Relaxed crystal structures

CuZr2MoN4 (P63/mmc), relaxed in r2SCAN:
{"group": "P6_3/mmc", "cell": {"a": 3.21, "c": 22.372}, "sites": [["Cu", "2a", 0, 0, 0], ["Zr", "4f", "1/3", "2/3", 0.1237], ["Mo", "2c", "1/3", "2/3", 0.25], ["N", "4e", 0, 0, 0.0824], ["N", "4f", "1/3", "2/3", 0.694]]}

CuZr2MoN4 (P-6m2), relaxed in r2SCAN:
{"group": "P-6m2", "cell": {"a": 3.221, "c": 10.953}, "sites": [["Cu", "1a", 0, 0, 0], ["Mo", "1b", 0, 0, 0.5], ["N", "2g", 0, 0, 0.1679], ["Zr", "2h", "1/3", "2/3", 0.2549], ["N", "2i", "2/3", "1/3", 0.3849]]}

CuZr2MoN4 (P-1), relaxed in r2SCAN:
{"group": "P-1", "cell": {"a": 6.428, "b": 6.492, "c": 10.864, "alpha": 89.17, "beta": 89.88, "gamma": 119.79}, "sites": [["Cu", "2i", 0.2452, 0.2545, 0.0014], ["Cu", "2i", 0.7673, 0.2713, 0.0035], ["Mo", "2i", 0.2916, 0.2872, 0.5032], ["Mo", "2i", 0.7501, 0.2984, 0.5038], ["N", "2i", 0.2427, 0.24, 0.1707], ["N", "2i", 0.7504, 0.2454, 0.1728], ["N", "2i", 0.2517, 0.7566, 0.1651], ["N", "2i", 0.758, 0.7623, 0.1674], ["Zr", "2i", 0.4148, 0.5774, 0.2427], ["Zr", "2i", 0.9133, 0.5807, 0.25], ["Zr", "2i", 0.4117, 0.0737, 0.2603], ["Zr", "2i", 0.9138, 0.08, 0.2708], ["N", "2i", 0.5806, 0.4229, 0.3745], ["N", "2i", 0.0857, 0.412, 0.384], ["N", "2i", 0.5731, 0.9059, 0.3891], ["N", "2i", 0.0797, 0.8986, 0.3955]]}

CuZr2MoN4 (P21/m), relaxed in r2SCAN:
{"group": "P2_1/m", "cell": {"a": 5.542, "b": 3.154, "c": 57.134, "beta": 101.94}, "sites": [["Mo", "2e", 0.298, 0.25, 0.0003], ["N", "2e", 0.6528, 0.25, 0.0211], ["N", "2e", 0.1245, 0.75, 0.02], ["Zr", "2e", 0.0426, 0.25, 0.0443], ["N", "2e", 0.3539, 0.25, 0.0725], ["N", "2e", 0.9109, 0.75, 0.0668], ["Zr", "2e", 0.7356, 0.25, 0.0856], ["Zr", "2e", 0.273, 0.75, 0.0955], ["N", "2e", 0.6536, 0.75, 0.1086], ["N", "2e", 0.096, 0.25, 0.1144], ["Zr", "2e", 0.9668, 0.75, 0.137], ["N", "2e", 0.3508, 0.75, 0.1598], ["N", "2e", 0.8787, 0.25, 0.1612], ["Mo", "2e", 0.69, 0.75, 0.1807], ["Mo", "2e", 0.283, 0.25, 0.1816], ["N", "2e", 0.656, 0.25, 0.2015], ["N", "2e", 0.1294, 0.75, 0.2014], ["Zr", "2e", 0.0509, 0.25, 0.2258], ["N", "2e", 0.3589, 0.25, 0.2539], ["N", "2e", 0.914, 0.75, 0.248], ["Zr", "2e", 0.7415, 0.25, 0.267], ["Zr", "2e", 0.2784, 0.75, 0.2771], ["N", "2e", 0.6583, 0.75, 0.29], ["N", "2e", 0.0992, 0.25, 0.2954], ["Zr", "2e", 0.9723, 0.75, 0.3183], ["N", "2e", 0.3582, 0.75, 0.3398], ["N", "2e", 0.8787, 0.25, 0.3427], ["Mo", "2e", 0.6974, 0.75, 0.3603], ["Mo", "2e", 0.2962, 0.25, 0.3627], ["N", "2e", 0.6523, 0.25, 0.3853], ["N", "2e", 0.16, 0.75, 0.3842], ["Zr", "2e", 0.0409, 0.25, 0.4069], ["Zr", "2e", 0.5482, 0.75, 0.4107], ["N", "2e", 0.4065, 0.25, 0.4281], ["N", "2e", 0.9225, 0.75, 0.4286], ["Cu", "2e", 0.295, 0.75, 0.4491], ["Cu", "2e", -0.0374, 0.25, 0.4573], ["Cu", "2e", 0.7084, 0.75, 0.4744], ["Cu", "2e", 0.4205, 0.25, 0.4835], ["Cu", "2e", 0.132, 0.75, 0.4921]]}

CuZr2MoN4 (C2), relaxed in r2SCAN:
{"group": "C2", "cell": {"a": 5.708, "b": 9.966, "c": 27.841, "beta": 93.93}, "sites": [["N", "2a", 0, 0.168, 0], ["N", "4c", 0.2507, 0.9191, 0.0039], ["Mo", "4c", 0.0447, 0.329, 0.0504], ["Mo", "4c", 0.4934, 0.3424, 0.0529], ["Mo", "4c", 0.2728, 0.5771, 0.0513], ["Mo", "4c", 0.7394, 0.5894, 0.0537], ["N", "4c", 0.0336, -0.004, 0.0993], ["N", "4c", 0.5334, -0.002, 0.0974], ["N", "4c", 0.2826, 0.2473, 0.1024], ["N", "4c", 0.7839, 0.2513, 0.0957], ["Zr", "4c", 0.0488, 0.3349, 0.1542], ["Zr", "4c", 0.0583, 0.6638, 0.147], ["Cu", "4c", 0.0553, -0.009, 0.1692], ["N", "4c", 0.4213, 0.0003, 0.1994], ["N", "4c", 0.387, 0.3254, 0.2007], ["N", "4c", 0.3909, 0.6803, 0.1991], ["Zr", "4c", 0.7464, -0.0004, 0.2523], ["Zr", "4c", 0.746, 0.3327, 0.2519], ["Zr", "4c", 0.7497, 0.668, 0.2512], ["N", "4c", 0.0936, 0.0013, 0.283], ["N", "4c", 0.0928, 0.3332, 0.2845], ["N", "4c", 0.0929, 0.6669, 0.2843], ["Cu", "4c", 0.1152, 0.001, 0.3495], ["Cu", "4c", 0.1135, 0.3336, 0.3505], ["Cu", "4c", 0.1157, 0.6666, 0.3504], ["N", "4c", 0.1379, 0.0004, 0.4159], ["N", "4c", 0.138, 0.3337, 0.4165], ["N", "4c", 0.138, 0.6671, 0.4164], ["Zr", "4c", 0.814, 0.0004, 0.4483], ["Zr", "4c", 0.8134, 0.3339, 0.4483], ["Zr", "4c", 0.8135, 0.6669, 0.4483], ["N", "2b", 0.5, 0.0005, 0.5], ["N", "2b", 0.5, 0.3341, 0.5], ["N", "2b", 0.5, 0.6667, 0.5]]}

CuZr2MoN4 (P-1), relaxed in r2SCAN:
{"group": "P-1", "cell": {"a": 5.74, "b": 5.727, "c": 27.791, "alpha": 87.5, "beta": 94.41, "gamma": 119.73}, "sites": [["N", "1d", 0.5, 0, 0], ["N", "1c", 0, 0.5, 0], ["N", "1e", 0.5, 0.5, 0], ["Mo", "2i", 0.3148, 0.689, 0.0509], ["Mo", "2i", 0.838, 0.1974, 0.0525], ["Mo", "2i", 0.3621, 0.1672, 0.0515], ["Mo", "2i", 0.8502, 0.6587, 0.0516], ["N", "2i", 0.687, 0.3468, 0.0996], ["N", "2i", 0.185, 0.8404, 0.1014], ["N", "2i", 0.2009, 0.3504, 0.0965], ["N", "2i", 0.684, 0.8434, 0.0951], ["Zr", "2i", 0.3803, 0.6756, 0.1539], ["Zr", "2i", 0.0359, 0.0151, 0.1461], ["Cu", "2i", 0.6921, 0.3335, 0.1692], ["N", "2i", 0.376, -0.0113, 0.2003], ["N", "2i", 0.0868, 0.3483, 0.1987], ["N", "2i", 0.7272, 0.7013, 0.1987], ["Zr", "2i", 0.7427, 0.0047, 0.2518], ["Zr", "2i", 0.4076, 0.336, 0.2519], ["Zr", "2i", 0.0797, 0.6762, 0.2509], ["N", "2i", 0.0886, 0.0054, 0.284], ["N", "2i", 0.7577, 0.3418, 0.2826], ["N", "2i", 0.4223, 0.6725, 0.2841], ["Cu", "2i", 0.111, 0.004, 0.3502], ["Cu", "2i", 0.7801, 0.3381, 0.3493], ["Cu", "2i", 0.4463, 0.6688, 0.3503], ["N", "2i", 0.1365, 0.0023, 0.4164], ["N", "2i", 0.803, 0.3355, 0.4158], ["N", "2i", 0.47, 0.6688, 0.4165], ["Zr", "2i", 0.8137, 0, 0.4482], ["Zr", "2i", 0.4807, 0.333, 0.4482], ["Zr", "2i", 0.1466, 0.666, 0.4482], ["N", "1f", 0.5, 0, 0.5], ["N", "2i", 0.1662, 0.3336, 0.5]]}

CuZr2MoN4 (P1), relaxed in r2SCAN:
{"group": "P1", "cell": {"a": 5.773, "b": 5.786, "c": 33.595, "alpha": 89.62, "beta": 89.23, "gamma": 60.08}, "sites": [["Cu", "1a", 0, 0, 0], ["Cu", "1a", 0.0082, 0.5761, 0.4903], ["Cu", "1a", 0.0727, 0.0006, 0.4875], ["Cu", "1a", 0.3185, 0.6666, 0.2457], ["Cu", "1a", 0.3365, 0.3327, 0.0001], ["Cu", "1a", 0.4843, 0.0007, 0.4907], ["Cu", "1a", 0.5855, 0.4239, 0.4906], ["Cu", "1a", 0.6566, 0.0021, 0.2457], ["Cu", "1a", 0.6807, 0.6708, 0.9967], ["Cu", "1a", 0.986, 0.3345, 0.2457], ["Zr", "1a", 0.015, 0.9848, 0.8384], ["Zr", "1a", 0.0339, 0.6671, 0.9214], ["Zr", "1a", 0.3091, 0.6674, 0.4119], ["Zr", "1a", 0.3139, 0.0011, 0.3266], ["Zr", "1a", 0.3271, 0.3343, 0.1649], ["Zr", "1a", 0.3294, 0.3498, 0.8367], ["Zr", "1a", 0.3333, 0.6679, 0.0796], ["Zr", "1a", 0.3413, 0.0099, 0.9166], ["Zr", "1a", 0.3646, 0.8336, 0.6653], ["Zr", "1a", 0.641, 0.0013, 0.4103], ["Zr", "1a", 0.6465, 0.3352, 0.3262], ["Zr", "1a", 0.6604, 0.6677, 0.1648], ["Zr", "1a", 0.6651, 0.9992, 0.0795], ["Zr", "1a", 0.6817, 0.3295, 0.9158], ["Zr", "1a", 0.8701, 0.3328, 0.6652], ["Zr", "1a", 0.8704, 0.8248, 0.6651], ["Zr", "1a", 0.9753, 0.3346, 0.4119], ["Zr", "1a", 0.9804, 0.6671, 0.3262], ["Zr", "1a", 0.9938, 0.001, 0.1649], ["Zr", "1a", 0.9964, 0.3363, 0.0795], ["Mo", "1a", 0.0235, 0.4986, 0.753], ["Mo", "1a", 0.0228, 0.9995, 0.751], ["Mo", "1a", 0.2013, 0.1662, 0.5798], ["Mo", "1a", 0.2016, 0.6671, 0.5801], ["Mo", "1a", 0.3341, 0.343, 0.666], ["Mo", "1a", 0.5255, 0.9965, 0.7526], ["Mo", "1a", 0.5269, 0.4993, 0.7522], ["Mo", "1a", 0.7002, 0.6668, 0.5809], ["Mo", "1a", 0.7027, 0.1657, 0.581], ["Mo", "1a", 0.7104, 0.6687, 0.8506], ["N", "1a", 0.001, 0.0011, 0.0545], ["N", "1a", 0.0118, 0.0053, 0.9458], ["N", "1a", 0.0317, 0.3053, 0.8742], ["N", "1a", 0.035, 0.5015, 0.5441], ["N", "1a", 0.0346, 0.9986, 0.6191], ["N", "1a", 0.0353, 0.9998, 0.5434], ["N", "1a", 0.0405, 0.495, 0.6188], ["N", "1a", 0.1859, 0.1622, 0.7903], ["N", "1a", 0.1903, 0.6682, 0.7896], ["N", "1a", 0.1985, 0.169, 0.7139], ["N", "1a", 0.1993, 0.6577, 0.7136], ["N", "1a", 0.3092, 0.0009, 0.4417], ["N", "1a", 0.3124, 0.3316, 0.3691], ["N", "1a", 0.3161, 0.6678, 0.3006], ["N", "1a", 0.3239, 0.6677, 0.191], ["N", "1a", 0.331, 0.9992, 0.1225], ["N", "1a", 0.3321, 0.6662, 0.8759], ["N", "1a", 0.3342, 0.3345, 0.0546], ["N", "1a", 0.3502, 0.3311, 0.946], ["N", "1a", 0.5283, 0.0071, 0.6204], ["N", "1a", 0.5289, 0.4959, 0.6207], ["N", "1a", 0.5398, 0.4979, 0.5446], ["N", "1a", 0.5421, 0.9983, 0.5446], ["N", "1a", 0.6377, 0.3348, 0.4371], ["N", "1a", 0.643, 0.6703, 0.3691], ["N", "1a", 0.6503, 0.0011, 0.3005], ["N", "1a", 0.6577, 0.0015, 0.191], ["N", "1a", 0.6626, 0.3363, 0.1225], ["N", "1a", 0.6638, 0.0335, 0.8737], ["N", "1a", 0.6677, 0.6677, 0.0523], ["N", "1a", 0.6821, 0.6689, 0.9406], ["N", "1a", 0.6881, 0.1653, 0.7898], ["N", "1a", 0.6884, 0.6651, 0.7905], ["N", "1a", 0.6903, 0.167, 0.7126], ["N", "1a", 0.6957, 0.6653, 0.7142], ["N", "1a", 0.9714, 0.6676, 0.437], ["N", "1a", 0.9798, 0.0012, 0.3696], ["N", "1a", 0.9829, 0.3344, 0.3005], ["N", "1a", 0.9914, 0.334, 0.191], ["N", "1a", 0.9943, 0.6678, 0.1224]]}

CuZr2MoN4 (P1), relaxed in r2SCAN:
{"group": "P1", "cell": {"a": 5.745, "b": 5.756, "c": 27.744, "alpha": 87.97, "beta": 93.9, "gamma": 120}, "sites": [["N", "1a", 0.168, 0.336, 0], ["N", "1a", 0.6588, 0.3316, -0.0072], ["N", "1a", 0.1598, 0.8316, -0.002], ["N", "1a", 0.6644, 0.8362, 0.9927], ["Mo", "1a", 0.3757, 0.6981, 0.0473], ["Mo", "1a", 0.2798, 0.643, 0.9459], ["Mo", "1a", 0.8208, 0.6408, 0.0459], ["Mo", "1a", 0.848, 0.6947, 0.943], ["Mo", "1a", 0.8265, 0.176, 0.0461], ["Mo", "1a", 0.2762, 0.1544, 0.9455], ["Mo", "1a", 0.3756, 0.1667, 0.0469], ["Mo", "1a", 0.8499, 0.1825, 0.9435], ["N", "1a", 0.9476, 0.9962, 0.8954], ["N", "1a", 0.5445, 1.0004, 0.0986], ["N", "1a", 0.454, 0.997, 0.9008], ["N", "1a", 0.5118, 0.4899, 0.0951], ["N", "1a", 0.9544, 0.4956, 0.8944], ["N", "1a", 0.0356, 0.5134, 0.0934], ["N", "1a", 0.459, 0.5039, 0.8999], ["Zr", "1a", 0.3781, 0.6685, 0.1512], ["Zr", "1a", 0.2746, 0.6686, 0.8419], ["Zr", "1a", 0.7134, 0.3388, 0.1463], ["Zr", "1a", 0.592, 0.3247, 0.8497], ["Cu", "1a", 0.0383, 0.0001, 0.1222], ["Cu", "1a", 0.9201, 0.9789, 0.8259], ["N", "1a", 0.421, 0.0024, 0.1962], ["N", "1a", 0.5627, -0.001, 0.797], ["N", "1a", 0.6934, 0.6391, 0.1953], ["N", "1a", 0.9254, 0.6488, 0.7954], ["N", "1a", 0.0588, 0.3704, 0.1953], ["N", "1a", 0.2772, 0.3603, 0.7971], ["Zr", "1a", 0.7401, 0.0052, 0.2476], ["Zr", "1a", 0.0758, 0.6706, 0.2471], ["Zr", "1a", 0.4109, 0.337, 0.2473], ["Zr", "1a", 0.2375, -0.0026, 0.7438], ["Zr", "1a", 0.571, 0.663, 0.7438], ["Zr", "1a", 0.9033, 0.3355, 0.7448], ["N", "1a", 0.0849, 0.0039, 0.2777], ["N", "1a", 0.4192, 0.6696, 0.2799], ["N", "1a", 0.7532, 0.3377, 0.2799], ["N", "1a", 0.8938, 0.0019, 0.7132], ["N", "1a", 0.2266, 0.6656, 0.7116], ["N", "1a", 0.5601, 0.3323, 0.7118], ["Cu", "1a", 0.1065, 0.0039, 0.3446], ["Cu", "1a", 0.441, 0.6692, 0.346], ["Cu", "1a", 0.7744, 0.3373, 0.346], ["Cu", "1a", 0.872, 0.0016, 0.6465], ["Cu", "1a", 0.2066, 0.6665, 0.6454], ["Cu", "1a", 0.5374, 0.3325, 0.6455], ["N", "1a", 0.1289, 0.0027, 0.4113], ["N", "1a", 0.4624, 0.6693, 0.4123], ["N", "1a", 0.7959, 0.3362, 0.4123], ["N", "1a", 0.8503, 0.001, 0.5799], ["N", "1a", 0.1835, 0.6674, 0.5791], ["N", "1a", 0.517, 0.3344, 0.5792], ["Zr", "1a", 0.8063, 0.0027, 0.4438], ["Zr", "1a", 0.1391, 0.67, 0.4437], ["Zr", "1a", 0.4718, 0.3355, 0.4438], ["Zr", "1a", 0.1731, 0.001, 0.5475], ["Zr", "1a", 0.5073, 0.668, 0.5475], ["Zr", "1a", 0.8402, 0.3339, 0.5475], ["N", "1a", 0.4895, 0.0019, 0.4957], ["N", "1a", 0.8235, 0.6695, 0.4957], ["N", "1a", 0.156, 0.3342, 0.4957]]}

CuZr2MoN4 (P321), relaxed in r2SCAN:
{"group": "P321", "cell": {"a": 5.752, "c": 32.228}, "sites": [["Mo", "3e", 0.4692, 0, 0], ["N", "6g", 0.8345, 0.1684, 0.0364], ["Mo", "6g", 0.1313, 0.7986, 0.0757], ["N", "6g", 0.4986, -0.0124, 0.1088], ["Cu", "6g", 0.4121, 0.0324, 0.161], ["N", "6g", 0.3335, 0.0013, 0.2172], ["Zr", "6g", 0.6668, -0.0007, 0.2445], ["N", "2c", 0, 0, 0.2901], ["N", "2d", "1/3", "2/3", 0.2901], ["N", "2d", "2/3", "1/3", 0.2902], ["Zr", "6g", 0.3334, 0, 0.3301], ["N", "6g", 0.6667, 0.0002, 0.3701], ["Zr", "2c", 0, 0, 0.4154], ["Zr", "2d", "1/3", "2/3", 0.4154], ["Zr", "2d", "2/3", "1/3", 0.4154], ["N", "6g", 0.3333, -0.0001, 0.443], ["Cu", "3f", 0.333, 0, 0.5]]}

CuZr2MoN4 (C2), relaxed in r2SCAN:
{"group": "C2", "cell": {"a": 5.717, "b": 9.968, "c": 28.166, "beta": 99.82}, "sites": [["N", "2a", 0, 0.168, 0], ["N", "4c", 0.2538, 0.9185, 0.0038], ["Mo", "4c", 0.0717, 0.3287, 0.0505], ["Mo", "4c", 0.5126, 0.3394, 0.0529], ["Mo", "4c", 0.2949, 0.5757, 0.0506], ["Mo", "4c", 0.765, 0.5924, 0.0545], ["N", "4c", 0.0743, 0.9956, 0.1007], ["N", "4c", 0.578, 1.0024, 0.097], ["N", "4c", 0.3404, 0.2449, 0.1008], ["N", "4c", 0.83, 0.2474, 0.0955], ["Zr", "4c", 0.3729, 0.5844, 0.1545], ["Zr", "4c", 0.3793, 0.9108, 0.1463], ["Cu", "4c", 0.3824, 0.2436, 0.1701], ["N", "4c", 0.7712, 0.2478, 0.1992], ["N", "4c", 0.7345, 0.5725, 0.2001], ["N", "4c", 0.7388, 0.9283, 0.1992], ["Zr", "4c", 0.1222, 0.2479, 0.2523], ["Zr", "4c", 0.1213, 0.5804, 0.2519], ["Zr", "4c", 0.1241, 0.9162, 0.2511], ["N", "4c", 0.4847, 0.249, 0.2829], ["N", "4c", 0.4841, 0.5812, 0.2844], ["N", "4c", 0.4838, 0.915, 0.2842], ["Cu", "4c", 0.5397, 0.2488, 0.3495], ["Cu", "4c", 0.5381, 0.5816, 0.3504], ["Cu", "4c", 0.54, 0.9146, 0.3503], ["N", "4c", 0.5955, 0.2483, 0.4159], ["N", "4c", 0.5959, 0.5816, 0.4165], ["N", "4c", 0.5958, 0.915, 0.4165], ["Zr", "4c", 0.2882, 0.2483, 0.4483], ["Zr", "4c", 0.2876, 0.5818, 0.4482], ["Zr", "4c", 0.2877, 0.9148, 0.4482], ["N", "2b", 0, 0.2483, 0.5], ["N", "2b", 0, 0.582, 0.5], ["N", "2b", 0, 0.9146, 0.5]]}

CuZr2MoN4 (P21/m), relaxed in r2SCAN:
{"group": "P2_1/m", "cell": {"a": 5.437, "b": 3.172, "c": 10.51, "beta": 99.4}, "sites": [["Mo", "2e", 0.2955, 0.25, 0.005], ["N", "2e", 0.6286, 0.25, 0.1272], ["N", "2e", 0.1213, 0.75, 0.1097], ["Zr", "2e", 0.0023, 0.25, 0.2272], ["Cu", "2e", 0.5176, 0.75, 0.2886], ["N", "2e", 0.3634, 0.25, 0.3844], ["N", "2e", 0.894, 0.75, 0.3747], ["Zr", "2e", 0.746, 0.25, 0.4936]]}

CuZr2MoN4 (Cm), no spin, relaxed in r2SCAN:
{"group": "Cm", "cell": {"a": 11.229, "b": 6.521, "c": 21.81, "beta": 94.89}, "sites": [["Cu", "2a", 0, 0, 0], ["Cu", "2a", 0.092, 0, 0.6127], ["Cu", "2a", 0.4953, 0, 0.001], ["Cu", "2a", 0.5935, 0, 0.6137], ["Cu", "4b", 0.232, 0.2415, 0.0003], ["Cu", "4b", 0.34, 0.2546, 0.6135], ["Zr", "2a", 0.1357, 0, 0.8732], ["Zr", "2a", 0.3448, 0, 0.1323], ["Zr", "2a", 0.4026, 0, 0.4901], ["Zr", "2a", 0.4457, 0, 0.7405], ["Zr", "2a", 0.6357, 0, 0.8735], ["Zr", "2a", 0.842, 0, 0.124], ["Zr", "2a", 0.9026, 0, 0.4816], ["Zr", "2a", 0.9458, 0, 0.7403], ["Zr", "4b", 0.094, 0.2485, 0.1281], ["Zr", "4b", 0.1531, 0.2515, 0.4854], ["Zr", "4b", 0.1956, 0.2498, 0.7404], ["Zr", "4b", 0.3856, 0.2499, 0.8732], ["Mo", "2a", 0.0052, 0, 0.2453], ["Mo", "2a", 0.0706, 0, 0.3596], ["Mo", "2a", 0.5256, 0, 0.3683], ["Mo", "2a", 0.5531, 0, 0.2541], ["Mo", "4b", 0.2915, 0.2926, 0.2485], ["Mo", "4b", 0.311, 0.2073, 0.3652], ["N", "2a", 0.0045, 0, 0.0845], ["N", "2a", 0.0763, 0, 0.5279], ["N", "2a", 0.1059, 0, 0.6976], ["N", "2a", 0.1855, 0, 0.1972], ["N", "2a", 0.2283, 0, 0.4235], ["N", "2a", 0.2908, 0, 0.8068], ["N", "2a", 0.381, 0, 0.301], ["N", "2a", 0.4754, 0, 0.9161], ["N", "2a", 0.503, 0, 0.0857], ["N", "2a", 0.5783, 0, 0.5292], ["N", "2a", 0.606, 0, 0.6981], ["N", "2a", 0.6894, 0, 0.1902], ["N", "2a", 0.7219, 0, 0.4166], ["N", "2a", 0.7907, 0, 0.807], ["N", "2a", 0.8831, 0, 0.3127], ["N", "2a", 0.9754, 0, 0.9156], ["N", "4b", 0.0407, 0.2501, 0.8068], ["N", "4b", 0.1078, 0.25, 0.3068], ["N", "4b", 0.2255, 0.2498, 0.9158], ["N", "4b", 0.2538, 0.2462, 0.0848], ["N", "4b", 0.3272, 0.254, 0.5289], ["N", "4b", 0.3559, 0.25, 0.698], ["N", "4b", 0.4406, 0.2403, 0.1935], ["N", "4b", 0.4781, 0.2595, 0.4202]]}

CuZr2MoN4 (Cmc21), relaxed in r2SCAN:
{"group": "Cmc2_1", "cell": {"a": 3.004, "b": 42.745, "c": 5.55}, "sites": [["Cu", "4a", 0, 0.0393, 0], ["Cu", "4a", 0, 0.0756, 0.3323], ["Zr", "4a", 0, 0.2291, 0.4419], ["Zr", "4a", 0, 0.3653, 0.7543], ["Zr", "4a", 0, 0.4037, 0.2785], ["Zr", "4a", 0, 0.4795, 0.0504], ["Mo", "4a", 0, 0.1679, 0.6569], ["Mo", "4a", 0, 0.3024, 0.5306], ["N", "4a", 0, 0.0085, 0.2583], ["N", "4a", 0, 0.058, 0.6647], ["N", "4a", 0, 0.1034, 0.062], ["N", "4a", 0, 0.1215, 0.5371], ["N", "4a", 0, 0.1785, 0.2743], ["N", "4a", 0, 0.2336, 0.0414], ["N", "4a", 0, 0.2979, 0.157], ["N", "4a", 0, 0.3472, 0.3863]]}
